Relaxed structures: Im-3m Fe(110) on I4/mmm Pa(110)

8 cells of Fe(110) on 5 of Pa(110), with [001] along [1-10]; the film is strained by −1.5% and −3.1% in the plane and +2.6% along its normal. The learned potential PET-MAD placed the film on the substrate, for up to three pairs of terminations. DFT then relaxed up to 6 Å on each side of the interface, with the rest of the substrate held and the rest of the film rigid, and the same atoms of each slab alone.

The slab of I4/mmm Pa(110) alone (Pa25), relaxed in r2SCAN+rVV10:
25
Lattice="0 5.531 0 -7.9508 2.7655 0 0 0 25.6" pbc="T T F"
Pa -4.769 2.764 7.171
Pa -1.589 2.764 7.171
Pa -6.359 5.53 7.171
Pa -3.179 5.53 7.171
Pa -7.949 8.295 7.171
Pa -6.36 2.76 9.933
Pa -3.179 2.76 9.933
Pa -7.95 5.526 9.933
Pa -4.769 5.526 9.933
Pa -1.589 5.526 9.933
Pa 0 0 12.695
Pa -4.771 2.765 12.695
Pa -1.59 2.765 12.695
Pa -6.361 5.531 12.695
Pa -3.18 5.531 12.695
Pa -1.791 0.83 15.497
Pa -6.561 3.596 15.497
Pa -3.381 3.596 15.498
Pa -0.2 3.596 15.497
Pa -4.971 6.362 15.498
Pa -4.148 2.241 18.088
Pa -0.968 2.241 18.087
Pa -5.738 5.006 18.088
Pa -2.558 5.006 18.088
Pa -7.328 7.772 18.088

The strained slab of Im-3m Fe(110) alone (Fe48), relaxed in r2SCAN+rVV10:
48
Lattice="0 5.531 0 -7.9508 2.7655 0 0 0 24" pbc="T T F"
Fe -3.077 1.551 6.845
Fe -5.065 2.934 6.845
Fe -1.089 2.934 6.845
Fe -7.053 4.317 6.845
Fe -3.077 4.317 6.845
Fe -5.065 5.7 6.845
Fe -1.089 5.7 6.845
Fe -7.053 7.082 6.845
Fe -1.089 1.551 8.897
Fe -7.053 2.934 8.897
Fe -3.077 2.934 8.897
Fe -5.065 4.317 8.897
Fe -1.089 4.317 8.897
Fe -7.053 5.7 8.897
Fe -3.077 5.7 8.897
Fe -5.065 7.082 8.897
Fe -3.077 1.551 10.964
Fe -5.065 2.934 10.964
Fe -1.089 2.934 10.964
Fe -7.053 4.317 10.964
Fe -3.077 4.317 10.964
Fe -5.065 5.7 10.964
Fe -1.089 5.7 10.964
Fe -7.053 7.082 10.964
Fe -1.089 1.551 13.035
Fe -7.053 2.934 13.035
Fe -3.077 2.934 13.035
Fe -5.065 4.317 13.035
Fe -1.089 4.317 13.035
Fe -7.053 5.7 13.035
Fe -3.077 5.7 13.035
Fe -5.065 7.082 13.035
Fe -3.077 1.551 15.106
Fe -5.065 2.934 15.106
Fe -1.089 2.934 15.106
Fe -7.053 4.317 15.106
Fe -3.077 4.317 15.106
Fe -5.065 5.7 15.106
Fe -1.089 5.7 15.106
Fe -7.053 7.082 15.106
Fe -1.089 1.551 17.177
Fe -7.053 2.934 17.177
Fe -3.077 2.934 17.177
Fe -5.065 4.317 17.177
Fe -1.089 4.317 17.177
Fe -7.053 5.7 17.177
Fe -3.077 5.7 17.177
Fe -5.065 7.082 17.177
